Relaxed structures from a DFT study of these cases:
- C on Si's site with added H near the interface of HfO2/SiO2 on Si0.75Ge0.25(001) strained to Si
- C on Si's site near the interface of HfO2/SiO2 on Si0.75Ge0.25(001) strained to Si

They can include metastable forms and reference structures, such as a clean host or a free molecule. Learned potentials proposed many of the starting structures, and made any amorphous part.

A periodic cell (CGe22H5Hf33O130Si99, charge -1), relaxed in r2SCAN:
290
Lattice="10.8885 0 0 0 10.8885 0 1.0626 -0.3853 38.1647" pbc="T T T"
O 2.876 2.787 0.067
O 8.343 8.156 0.113
Si 4.079 3.888 0.226
Si 9.505 9.296 0.203
Si 1.628 1.772 0.34
Si 2.031 7.088 0.304
Si 4.103 9.415 0.291
Si 7.235 7.006 0.41
Si 7.533 1.831 0.499
Si 9.177 3.599 0.493
Si 0.278 8.173 1.508
Ge 2.866 0.086 1.558
Si 8.548 0.079 1.643
Si 5.714 2.813 1.62
Si 3.105 5.534 1.644
Ge 5.624 8.211 1.641
Ge 8.341 5.42 1.741
Ge 0.105 2.785 1.773
Si 4.336 1.413 2.951
Ge 1.597 4.24 3.01
Si 9.845 6.822 2.973
Si 1.555 9.554 2.987
Ge 7.056 9.645 2.983
Si 4.371 6.835 3.12
Si 9.802 1.323 3.184
Si 6.958 4.13 3.154
Si 5.658 0.084 4.388
Si 8.392 2.749 4.447
Ge 2.978 2.772 4.375
Si 0.243 5.543 4.445
Si 2.951 8.23 4.384
Ge 8.443 8.195 4.363
Si 0.294 -0.009 4.486
Si 5.693 5.516 4.535
Si 1.631 1.402 5.819
Si 7.024 1.406 5.777
Si 4.304 4.144 5.806
Si 9.788 4.133 5.803
Si 1.604 6.885 5.774
Si 4.322 9.593 5.777
Si 9.78 9.552 5.794
Si 7.081 6.883 5.851
Ge 8.413 0.046 7.166
Si 2.992 0.065 7.186
Si 0.285 2.782 7.189
Ge 5.653 2.752 7.167
Ge 2.954 5.526 7.184
Si 8.451 5.511 7.184
Ge 0.218 8.178 7.191
Si 5.708 8.278 7.19
Si 9.826 1.401 8.543
Si 4.354 6.904 8.544
Si 4.322 1.395 8.596
Si 1.627 4.142 8.604
Ge 7.05 4.156 8.555
Si 9.76 6.833 8.623
Ge 1.599 9.588 8.58
Si 7.05 9.622 8.619
Ge 8.422 2.7 9.942
Si 5.657 5.544 9.914
Si 11.1 0.04 9.968
Si 5.713 0.121 10.005
Si 3.04 2.812 9.966
Si 11.14 5.476 9.971
Ge 3.006 8.22 10.002
Si 8.391 8.227 9.964
Si 1.654 1.401 11.21
Si 9.733 4.144 11.293
Si 7.026 6.855 11.303
Si 4.397 9.63 11.345
Si 4.524 4.083 11.386
Si 1.622 6.802 11.357
Si 9.674 9.617 11.382
Si 6.913 1.579 11.475
H 6.821 3.901 11.503
C 6.162 3.274 12.122
Ge 11.066 2.649 12.543
Ge 3.134 0.241 12.669
Si 3.031 5.439 12.728
Ge 8.346 5.479 12.739
Si 11.141 8.24 12.685
Si 8.221 0.036 12.845
Ge 5.674 8.183 12.759
Si 6.765 3.867 13.892
Ge 1.595 3.99 13.927
Si 1.715 9.643 13.877
Si 9.796 6.87 14.049
Si 9.766 1.29 14.056
Si 4.219 6.877 14.193
Si 4.556 1.446 14.279
Ge 6.967 9.484 14.414
Si 8.574 2.927 15.176
Si 10.861 5.148 15.178
Si 0.544 0.163 15.303
Si 2.691 2.394 15.272
Si 5.821 5.601 15.318
Si 3.236 8.717 15.388
Si 4.995 10.372 15.522
O 9.618 4.13 15.634
Si 8.22 7.726 15.578
O 7.134 6.506 15.72
O 1.516 1.372 15.824
H 0.658 5.681 16.373
O 8.022 2.258 16.573
O 3.041 3.285 16.6
O 11.125 10.194 16.684
O 5.2 5.242 16.8
O 2.392 8.56 16.837
H 5.307 10.609 16.966
O 8.78 7.96 17.126
Si 1.203 9.312 17.658
Si 7.831 2.657 18.118
Si 2.571 3.361 18.127
O 6.423 3.442 18.244
O 9.981 5.857 18.197
O 1.041 3.938 18.251
Si 5.297 4.6 18.263
Si 9.709 7.444 18.352
O 11.124 8.227 18.381
O 9.213 3.393 18.604
O 2.667 1.889 18.779
O 3.793 4.229 18.793
Si 10.467 4.43 18.797
O 1.898 10.231 18.81
O 7.545 1.36 19.028
O 5.91 5.584 19.418
Si 2.019 0.717 19.655
O 8.946 7.698 19.803
O 11.405 1.237 20.035
O 6.649 10.017 20.125
Si 7.519 0.494 20.372
O 10.682 4.653 20.381
O 9.096 0.181 20.668
Si 6.356 5.157 20.918
O 2.87 0.512 21.019
Si 10.368 0.983 21.217
O 7.799 4.499 21.214
Si 9.162 7.947 21.388
Hf 5.978 8.744 21.439
O 5.256 4.126 21.564
O 7.014 1.201 21.737
O 6.353 6.614 21.662
O 3.22 5.719 21.818
O 10.328 8.907 21.771
Hf 9.675 4.413 21.977
O 10.007 2.366 22.067
O 4.129 8.19 22.057
O 9.295 6.534 22.243
O 7.82 8.523 22.221
O 2.822 3.103 22.304
Si 3.865 4.323 22.327
O 1.527 7.66 22.308
O 11.055 0.244 22.492
Si 2.989 7.143 22.528
O 5.385 10.225 22.708
Hf 3.105 0.992 22.911
O 11.26 4.773 23.298
Hf 0.673 9.197 23.282
O 2.57 9.915 23.446
Hf 7.549 6.587 23.482
Hf 6.553 0.819 23.635
O 4.868 1.907 23.707
O 1.572 1.783 23.891
O 3.821 4.549 23.992
O 6.44 4.956 23.975
Hf 10.416 1.505 24.108
O 8.383 1.938 24.143
O 8.83 4.822 24.113
O 3.319 7.158 24.204
O 5.854 7.564 24.205
Hf 1.821 3.795 24.316
Hf 4.426 9.152 24.264
O 11.438 7.794 24.819
Hf 10.404 5.997 24.876
O 8.702 7.412 24.935
O 10.617 10.568 24.89
O 6.203 10.118 25.021
Hf 5.011 5.875 25.137
O 3.695 0.299 25.213
Hf 7.477 3.562 25.164
O 10.977 3.035 25.412
O 1.355 5.445 25.613
O 6.551 1.637 25.67
Hf 4.513 2.157 25.845
O 2.694 2.981 26.05
O 5.562 3.97 26.094
Hf 2.135 7.282 26.16
O 3.695 8.735 26.173
O 6.678 6.238 26.479
O 3.735 5.985 26.663
O 8.586 9.737 26.666
O 9.77 5.967 26.758
Hf 6.804 -0.268 26.881
Hf 8.28 7.552 26.926
Hf 10.505 10.385 26.942
O 1.44 0.743 27.007
O 1.266 9.089 27.02
Hf 3.007 10.44 27.049
O 7.975 3.723 27.056
O 9.908 1.418 27.187
Hf 0.927 2.685 27.307
O 4.67 0.873 27.498
O 6.469 8.802 27.701
Hf 6.494 4.888 28.047
O 1.924 6.872 28.222
O 9.96 7.921 28.163
O 7.245 1.109 28.325
O 10.373 3.885 28.349
Hf 8.861 2.465 28.525
O 2.225 3.767 28.473
O 4.888 3.659 28.633
Hf 3.368 5.446 28.651
O 8.011 6.144 28.701
Hf 9.944 5.829 28.897
O 5.211 6.374 28.999
O 2.763 9.688 29.017
O 10.606 10.306 29.03
Hf 0.822 8.485 29.128
Hf 5.582 1.853 29.352
O 0.914 1.843 29.505
Hf 5.754 8.315 29.537
O 7.29 3.442 29.554
O 5.394 10.47 29.816
O 3.714 1.484 30.047
O 11.052 6.915 30.263
O 9.264 1.85 30.42
Hf 2.347 2.95 30.355
O 2.885 5.094 30.537
O 7.374 8.201 30.515
Hf 10.89 0.466 30.738
Hf 3.587 10.34 30.672
O 9.535 4.638 30.887
O 4.394 8.452 31.039
O 0.919 9.338 31.037
O 5.845 2.479 31.388
Hf 7.921 3.221 31.545
O 1.939 0.834 31.759
O 1.049 3.661 31.813
Si 10.57 4.48 32.109
Si 7.707 8.39 32.086
O 3.501 3.363 32.221
O 7.07 4.909 32.223
O 9.168 7.826 32.346
Hf 11.161 7.848 32.297
O 9.877 0.076 32.434
O 2.39 7.19 32.413
O 7.46 9.934 32.473
Hf 2.508 5.162 32.621
Si 4.83 2.581 32.668
O 7.802 1.687 32.781
O 11.23 5.792 32.771
O 6.497 7.571 32.898
O 3.206 9.818 32.853
O 4.257 1.098 33.036
Si 8.405 0.23 33.084
Si 2.744 0.457 33.148
O 4.724 5.925 33.095
Hf 4.051 7.932 33.112
O 9.749 3.57 33.211
Si 6.375 5.919 33.242
O 5.444 3.303 33.995
O 11.196 8.709 34.08
O 1.928 0.769 34.468
O 2.439 5.185 34.581
O 8.261 0.055 34.707
O 7.19 5.829 34.652
Si 9.979 3.425 34.875
O 3.415 7.597 34.965
O 11.509 2.874 35.202
O 8.785 2.498 35.407
O 9.64 4.908 35.407
O 9.262 7.465 35.384
O 3.49 2.54 35.468
Si 5.118 2.793 35.532
Si 10.76 8.134 35.52
Si 1.961 1.955 35.589
Si 8.493 6.056 35.615
Si 2.441 6.438 35.605
Si 7.806 1.231 35.721
O 6.194 1.555 35.663
O 11.819 6.965 35.871
O 5.461 3.796 36.77
O 10.832 9.214 36.759
O 1.877 1.275 37.053
O 2.859 5.882 37.073
O 7.887 5.99 37.117
O 8.136 0.78 37.224
H 5.815 9.604 37.247
H 10.73 3.644 37.334
O 4.054 7.931 37.966

A periodic cell (CGe22H5Hf33O130Si99, charge +1), relaxed in HSE06:
290
Lattice="10.8885 0 0 0 10.8885 0 1.0626 -0.3853 38.1647" pbc="T T T"
O 2.846 2.763 0.14
O 8.313 8.145 0.185
Si 9.483 9.271 0.224
Si 1.597 1.745 0.35
Si 4.052 3.855 0.251
Si 2 7.064 0.307
Si 4.066 9.399 0.304
Si 7.208 6.988 0.42
Si 7.496 1.804 0.517
Si 9.131 3.569 0.519
Si 0.247 8.138 1.527
Ge 2.826 0.061 1.573
Ge 5.584 8.182 1.648
Si 8.516 0.053 1.656
Si 5.675 2.774 1.654
Si 3.072 5.51 1.653
Ge 0.061 2.753 1.782
Ge 8.301 5.395 1.759
Si 4.286 1.371 2.976
Ge 1.553 4.215 3.007
Si 9.809 6.792 2.987
Si 1.519 9.524 2.997
Ge 7.013 9.619 2.985
Si 4.335 6.807 3.129
Si 9.763 1.296 3.196
Si 6.919 4.103 3.166
Si 5.606 0.033 4.402
Ge 2.914 2.739 4.382
Si 8.352 2.723 4.449
Si 2.916 8.203 4.387
Ge 8.394 8.164 4.363
Si 0.256 -0.038 4.489
Si 0.201 5.505 4.454
Si 5.652 5.487 4.541
Si 1.568 1.372 5.841
Si 6.966 1.381 5.755
Si 4.258 4.107 5.789
Si 9.745 4.098 5.813
Si 1.57 6.854 5.761
Si 4.282 9.535 5.807
Si 9.732 9.531 5.781
Si 7.038 6.85 5.86
Ge 8.346 0.026 7.13
Si 2.959 0.043 7.183
Si 0.201 2.737 7.224
Ge 5.6 2.718 7.154
Ge 2.918 5.486 7.162
Si 8.407 5.476 7.185
Si 5.654 8.195 7.234
Ge 11.066 8.153 7.158
Ge 6.987 4.123 8.547
Ge 1.553 9.564 8.542
Si 4.285 1.371 8.603
Si 9.676 1.381 8.572
Si 1.601 4.106 8.573
Si 4.317 6.772 8.6
Si 9.728 6.811 8.589
Si 7.001 9.608 8.588
Si 11.005 0.003 9.895
Si 11.132 5.464 9.911
Ge 2.956 8.17 9.947
Si 8.367 8.229 9.899
Si 5.683 0.097 10.001
Ge 8.248 2.687 10.023
Si 3.002 2.793 9.963
Si 5.615 5.378 10.022
Si 1.533 1.394 11.089
Si 9.748 4.082 11.196
Si 6.94 6.898 11.205
Si 1.603 6.769 11.318
Si 4.363 9.562 11.268
Si 9.653 9.583 11.34
Si 6.791 1.507 11.607
Si 4.458 3.915 11.56
Ge 2.972 0.151 12.45
Ge 8.571 5.724 12.421
Ge 11.051 2.647 12.521
Si 11.134 8.219 12.618
C 5.587 2.677 12.731
Si 3.01 5.474 12.735
Ge 5.665 8.198 12.743
Si 8.265 0 12.826
H 7.389 4.758 13.24
Si 4.393 1.51 13.839
Si 1.672 9.626 13.821
Ge 1.501 4.078 13.889
Si 9.778 1.298 14.038
Si 6.558 3.696 14.087
Si 9.794 6.939 14.068
Si 4.208 6.941 14.184
Ge 7 9.493 14.369
Si 0.598 0.196 15.246
Si 2.71 2.548 15.152
Si 8.551 2.849 15.222
Si 10.764 5.158 15.168
Si 3.269 8.853 15.324
Si 5.051 10.559 15.277
Si 5.731 5.651 15.387
O 9.492 4.156 15.536
O 1.75 1.303 15.585
O 7.141 6.455 15.593
Si 8.178 7.724 15.586
H 0.566 5.657 16.365
O 3.095 3.279 16.541
O 8.108 2.134 16.61
H 5.268 0.155 16.669
O 11.207 10.323 16.666
O 2.478 8.728 16.78
O 5.124 5.423 16.87
O 8.768 7.916 17.101
Si 1.25 9.395 17.643
O 6.481 3.543 17.978
Si 7.853 2.691 18.119
Si 2.598 3.344 18.087
O 1.078 3.954 18.183
O 10.052 5.88 18.185
O 11.153 8.256 18.225
Si 5.321 4.629 18.267
Si 9.75 7.458 18.336
O 9.244 3.436 18.529
O 2.653 1.86 18.689
O 3.835 4.174 18.755
Si 10.514 4.443 18.797
O 1.902 10.245 18.846
O 7.447 1.507 19.109
O 5.953 5.536 19.438
Si 2.043 0.747 19.68
O 9.017 7.748 19.768
O 11.442 1.281 20.054
O 6.659 10.075 20.123
Si 7.523 0.546 20.403
O 10.718 4.628 20.366
O 9.12 0.264 20.578
O 2.924 0.578 21.01
Si 6.388 5.175 20.964
Si 10.377 1.026 21.219
O 7.827 4.51 21.218
Si 9.198 7.98 21.372
Hf 5.996 8.798 21.461
O 5.277 4.158 21.592
O 6.387 6.653 21.645
O 10.37 8.929 21.745
O 7.067 1.205 21.791
O 3.249 5.755 21.824
Hf 9.707 4.448 21.999
O 4.153 8.221 22.009
O 10.017 2.401 22.068
O 9.309 6.56 22.201
O 7.859 8.557 22.189
O 2.857 3.143 22.326
O 1.56 7.7 22.303
Si 3.887 4.368 22.356
O 11.023 0.264 22.492
Si 3.022 7.187 22.523
O 5.409 10.258 22.736
Hf 3.137 1.033 22.934
O 11.278 4.801 23.303
Hf 0.699 9.226 23.282
O 2.593 9.955 23.431
Hf 7.579 6.638 23.485
Hf 6.578 0.846 23.689
O 4.889 1.933 23.733
O 1.58 1.813 23.868
O 3.838 4.601 24.007
O 6.472 5.012 23.979
Hf 10.434 1.533 24.12
O 8.855 4.86 24.094
O 8.403 1.978 24.165
O 3.356 7.215 24.194
O 5.882 7.611 24.191
Hf 1.842 3.824 24.335
Hf 4.44 9.197 24.293
O 11.464 7.82 24.813
Hf 10.426 6.025 24.893
O 8.732 7.433 24.938
O 10.645 10.602 24.895
Hf 5.043 5.917 25.148
O 6.218 10.153 25.054
O 3.708 0.324 25.222
Hf 7.494 3.604 25.177
O 11.005 3.06 25.416
O 1.378 5.478 25.612
O 6.571 1.675 25.686
Hf 4.535 2.183 25.87
O 2.711 3 26.047
O 5.581 4.005 26.083
Hf 2.156 7.31 26.172
O 3.708 8.769 26.185
O 6.699 6.263 26.484
O 3.755 6.024 26.666
O 8.61 9.76 26.679
O 9.788 5.99 26.766
Hf 6.826 -0.253 26.919
Hf 8.304 7.575 26.944
O 1.459 0.767 27.02
O 1.281 9.113 27.033
Hf 10.528 10.421 26.953
O 7.984 3.748 27.07
Hf 3.018 10.464 27.075
O 9.931 1.45 27.202
Hf 0.937 2.705 27.323
O 4.691 0.89 27.506
O 6.51 8.814 27.725
Hf 6.511 4.914 28.058
O 1.939 6.891 28.225
O 9.976 7.925 28.181
O 7.26 1.133 28.341
O 10.386 3.907 28.363
Hf 8.873 2.49 28.542
O 2.245 3.774 28.481
O 4.912 3.671 28.624
Hf 3.379 5.461 28.653
O 8.026 6.169 28.705
Hf 9.959 5.851 28.91
O 5.218 6.39 29.006
O 2.772 9.708 29.034
O 10.624 10.32 29.031
Hf 0.833 8.503 29.139
Hf 5.597 1.875 29.365
O 0.923 1.861 29.524
O 7.3 3.459 29.571
Hf 5.774 8.327 29.557
O 5.404 10.475 29.807
O 3.734 1.501 30.063
O 11.065 6.931 30.276
O 9.266 1.86 30.43
Hf 2.358 2.962 30.366
O 2.896 5.098 30.537
O 7.384 8.213 30.544
Hf 10.894 0.477 30.745
Hf 3.61 10.357 30.684
O 9.547 4.636 30.923
O 0.908 9.35 31.047
O 4.418 8.475 31.062
O 5.861 2.485 31.411
Hf 7.932 3.23 31.561
O 1.951 0.839 31.767
O 1.071 3.679 31.831
Si 10.59 4.485 32.136
Si 7.721 8.404 32.109
O 3.519 3.383 32.225
O 7.081 4.911 32.258
Hf 11.167 7.857 32.305
O 9.887 0.09 32.444
O 2.406 7.207 32.428
O 9.179 7.842 32.369
O 7.473 9.946 32.496
Hf 2.524 5.181 32.62
Si 4.836 2.592 32.679
O 7.825 1.702 32.807
O 11.248 5.804 32.779
O 6.516 7.582 32.923
O 3.222 9.834 32.866
Si 8.421 0.241 33.096
O 4.255 1.117 33.053
O 4.741 5.946 33.112
Hf 4.065 7.947 33.126
Si 2.749 0.467 33.155
O 9.787 3.576 33.25
Si 6.388 5.934 33.259
O 5.43 3.303 34.023
O 11.197 8.699 34.107
O 1.929 0.778 34.474
O 2.447 5.193 34.585
O 8.278 0.059 34.721
O 7.196 5.838 34.675
Si 9.993 3.421 34.904
O 3.432 7.601 34.988
O 11.517 2.874 35.26
O 8.809 2.489 35.447
O 9.274 7.449 35.431
O 3.494 2.518 35.52
Si 5.118 2.775 35.546
O 9.637 4.894 35.453
Si 10.77 8.121 35.538
Si 1.962 1.943 35.606
Si 8.495 6.047 35.633
Si 2.455 6.441 35.604
Si 7.816 1.23 35.727
O 6.206 1.554 35.676
O 11.841 6.973 35.907
O 5.449 3.754 36.815
O 10.819 9.189 36.799
O 1.872 1.245 37.068
O 2.86 5.868 37.08
O 7.877 5.981 37.136
O 8.112 0.775 37.243
H 5.782 9.591 37.267
H 10.689 3.623 37.368
O 4.005 7.927 38.009

A periodic cell (CGe22H5Hf33O130Si99, charge +1), relaxed in HSE06:
290
Lattice="10.8885 0 0 0 10.8885 0 1.0626 -0.3853 38.1647" pbc="T T T"
O 2.849 2.749 0.144
O 8.315 8.131 0.191
Si 9.483 9.258 0.226
Si 1.597 1.734 0.35
Si 4.054 3.843 0.252
Si 2 7.053 0.305
Si 4.067 9.388 0.307
Si 7.206 6.975 0.422
Si 7.497 1.792 0.516
Si 9.13 3.557 0.521
Si 0.247 8.125 1.528
Ge 2.824 0.048 1.576
Si 8.516 0.041 1.656
Si 5.677 2.76 1.654
Si 3.072 5.498 1.651
Ge 5.583 8.17 1.651
Ge 0.061 2.739 1.784
Ge 8.296 5.38 1.763
Si 4.289 1.357 2.975
Ge 1.555 4.203 3.004
Si 9.807 6.777 2.985
Si 1.517 9.51 3
Ge 7.015 9.605 2.985
Si 4.333 6.792 3.13
Si 9.763 1.282 3.198
Si 6.918 4.085 3.173
Si 5.607 0.017 4.402
Ge 2.916 2.726 4.377
Ge 8.394 8.149 4.364
Si 2.912 8.185 4.389
Si 8.354 2.704 4.456
Si 0.201 5.49 4.45
Si 5.648 5.471 4.544
Si 0.254 10.835 4.494
Si 1.573 1.361 5.837
Si 6.968 1.356 5.762
Si 4.25 4.094 5.793
Si 9.752 4.083 5.812
Si 1.56 6.841 5.764
Si 4.285 9.516 5.803
Si 9.729 9.513 5.786
Si 7.036 6.834 5.858
Ge 8.341 -0.006 7.146
Ge 5.601 2.706 7.148
Si 2.958 0.023 7.173
Si 0.208 2.721 7.226
Ge 2.9 5.468 7.166
Si 8.419 5.469 7.177
Ge 11.058 8.137 7.169
Si 5.653 8.178 7.235
Ge 7.018 4.091 8.528
Ge 1.557 9.55 8.54
Si 4.302 1.339 8.588
Si 9.691 1.355 8.563
Si 1.583 4.103 8.595
Si 4.304 6.754 8.59
Si 9.721 6.797 8.607
Si 7.005 9.563 8.61
Si 11.01 -0.018 9.902
Si 2.978 2.736 9.94
Si 11.086 5.433 9.949
Si 8.349 8.18 9.948
Si 5.697 0.076 10.002
Ge 8.292 2.67 10.01
Si 5.667 5.401 9.978
Ge 2.969 8.173 9.95
Si 1.523 1.373 11.118
Si 9.668 4.118 11.261
Si 6.968 6.826 11.286
Si 1.509 6.852 11.292
Si 4.357 9.572 11.278
Si 9.633 9.584 11.348
Si 4.664 3.72 11.367
Si 6.848 1.48 11.585
H 3.892 4.829 12.302
Ge 2.978 0.155 12.483
Ge 11.02 2.658 12.502
C 5.67 2.686 12.692
Ge 8.252 5.412 12.666
Ge 5.661 8.205 12.734
Si 11.048 8.215 12.662
Si 8.287 0.007 12.843
Si 2.734 5.764 12.965
Si 4.446 1.552 13.817
Si 1.648 9.615 13.835
Si 6.755 3.889 13.911
Ge 1.449 4.06 13.925
Si 9.675 6.845 14.011
Si 9.781 1.328 14.07
Si 4.235 7.032 14.276
Ge 7.005 9.502 14.371
Si 2.749 2.564 15.141
Si 8.536 2.905 15.223
Si 10.737 5.185 15.205
Si 0.61 0.216 15.255
Si 5.08 10.617 15.275
Si 5.77 5.635 15.367
Si 3.279 8.935 15.358
O 1.799 1.302 15.539
O 9.524 4.153 15.644
Si 8.19 7.737 15.596
O 7.1 6.526 15.69
H 0.59 5.737 16.348
O 3.095 3.287 16.54
O 8.045 2.174 16.589
H 5.309 0.222 16.662
O 11.231 10.37 16.691
O 5.131 5.33 16.825
O 2.505 8.785 16.814
O 8.804 7.959 17.097
Si 1.259 9.426 17.668
Si 7.839 2.683 18.121
Si 2.582 3.359 18.082
O 6.452 3.51 18.073
O 1.06 3.961 18.162
O 10.046 5.893 18.181
O 11.174 8.267 18.229
Si 5.304 4.622 18.268
Si 9.765 7.476 18.335
O 9.229 3.437 18.526
O 2.643 1.876 18.685
O 3.806 4.202 18.756
Si 10.497 4.447 18.785
O 1.897 10.261 18.885
O 7.485 1.46 19.082
O 5.926 5.566 19.421
Si 2.042 0.774 19.694
O 9.032 7.764 19.767
O 11.44 1.309 20.064
O 6.665 10.064 20.121
Si 7.533 0.533 20.398
O 10.709 4.628 20.354
O 9.128 0.253 20.597
Si 6.379 5.189 20.942
O 2.93 0.607 21.017
Si 10.377 1.035 21.226
O 7.82 4.527 21.199
Si 9.199 7.989 21.373
Hf 5.993 8.798 21.461
O 5.271 4.17 21.578
O 6.381 6.66 21.638
O 7.066 1.206 21.778
O 3.244 5.765 21.823
O 10.365 8.94 21.759
Hf 9.7 4.455 21.988
O 4.148 8.23 22.016
O 10.008 2.408 22.074
O 9.308 6.565 22.196
O 7.856 8.559 22.189
O 2.853 3.155 22.329
O 1.556 7.708 22.306
Si 3.886 4.378 22.351
O 11.035 0.277 22.496
Si 3.016 7.195 22.525
O 5.408 10.264 22.733
Hf 3.136 1.045 22.941
O 11.273 4.807 23.296
Hf 0.699 9.236 23.288
O 2.594 9.964 23.432
Hf 7.576 6.64 23.477
Hf 6.577 0.853 23.68
O 4.89 1.943 23.731
O 1.579 1.825 23.874
O 3.839 4.611 24.003
O 6.469 5.017 23.977
Hf 10.432 1.544 24.121
O 8.851 4.864 24.087
O 8.399 1.982 24.163
O 3.352 7.222 24.196
O 5.88 7.616 24.186
Hf 1.842 3.836 24.331
Hf 4.44 9.203 24.287
O 11.459 7.828 24.816
Hf 10.423 6.03 24.887
O 8.728 7.435 24.933
O 10.644 10.611 24.895
O 6.218 10.16 25.048
Hf 5.041 5.924 25.146
O 3.708 0.335 25.222
Hf 7.492 3.61 25.174
O 11.002 3.072 25.416
O 1.376 5.487 25.607
O 6.569 1.681 25.684
Hf 4.535 2.191 25.87
O 2.71 3.01 26.045
O 5.581 4.012 26.084
Hf 2.154 7.317 26.169
O 3.707 8.777 26.183
O 6.697 6.27 26.483
O 3.753 6.029 26.664
O 8.61 9.763 26.675
O 9.785 5.994 26.761
Hf 6.827 -0.248 26.912
Hf 8.302 7.578 26.939
O 1.458 0.774 27.019
O 1.281 9.119 27.032
Hf 10.528 10.426 26.95
O 7.983 3.752 27.068
Hf 3.018 10.47 27.073
O 9.93 1.456 27.198
Hf 0.937 2.712 27.318
O 4.689 0.896 27.506
O 6.51 8.821 27.723
Hf 6.51 4.918 28.055
O 1.937 6.895 28.224
O 9.976 7.928 28.178
O 7.259 1.136 28.338
O 10.385 3.911 28.362
Hf 8.872 2.494 28.539
O 2.244 3.779 28.479
O 4.911 3.674 28.623
Hf 3.377 5.466 28.65
O 8.025 6.172 28.702
Hf 9.957 5.856 28.905
O 5.217 6.394 29.003
O 2.772 9.712 29.033
O 10.623 10.324 29.029
Hf 0.832 8.506 29.137
Hf 5.596 1.878 29.362
O 0.921 1.865 29.524
O 7.298 3.461 29.57
Hf 5.774 8.331 29.553
O 5.404 10.478 29.807
O 3.733 1.504 30.063
O 11.062 6.934 30.275
O 9.263 1.861 30.427
Hf 2.358 2.966 30.363
O 2.895 5.102 30.535
O 7.382 8.213 30.543
Hf 10.893 0.48 30.743
Hf 3.61 10.36 30.683
O 9.545 4.635 30.926
O 0.906 9.352 31.045
O 4.419 8.478 31.062
O 5.86 2.485 31.41
Hf 7.931 3.231 31.559
O 1.95 0.84 31.767
O 1.072 3.681 31.829
Si 10.59 4.485 32.136
Si 7.719 8.405 32.108
O 3.519 3.385 32.223
O 7.08 4.911 32.258
Hf 11.165 7.858 32.303
O 9.887 0.09 32.442
O 2.404 7.208 32.426
O 9.177 7.844 32.369
O 7.472 9.948 32.493
Hf 2.524 5.182 32.616
Si 4.835 2.593 32.678
O 7.826 1.704 32.807
O 11.247 5.805 32.778
O 6.516 7.583 32.924
O 3.221 9.835 32.866
Si 8.421 0.242 33.093
O 4.253 1.118 33.053
O 4.74 5.947 33.111
Hf 4.064 7.948 33.124
Si 2.748 0.468 33.154
O 9.791 3.575 33.252
Si 6.387 5.935 33.258
O 5.429 3.301 34.024
O 11.195 8.696 34.108
O 1.927 0.776 34.474
O 2.446 5.19 34.583
O 8.279 0.056 34.719
O 7.194 5.837 34.676
Si 9.994 3.418 34.906
O 3.431 7.599 34.988
O 11.518 2.871 35.266
O 8.811 2.484 35.45
O 9.273 7.445 35.434
O 3.495 2.514 35.524
Si 5.118 2.77 35.545
O 9.636 4.89 35.456
Si 10.769 8.116 35.538
Si 1.962 1.939 35.607
Si 8.493 6.043 35.633
Si 2.455 6.438 35.602
Si 7.817 1.226 35.725
O 6.207 1.55 35.675
O 11.841 6.968 35.907
O 5.45 3.746 36.818
O 10.817 9.181 36.802
O 1.873 1.237 37.068
O 2.859 5.861 37.078
O 7.874 5.973 37.137
O 8.112 0.767 37.242
H 5.784 9.582 37.273
H 10.69 3.615 37.372
O 4.006 7.916 38.011
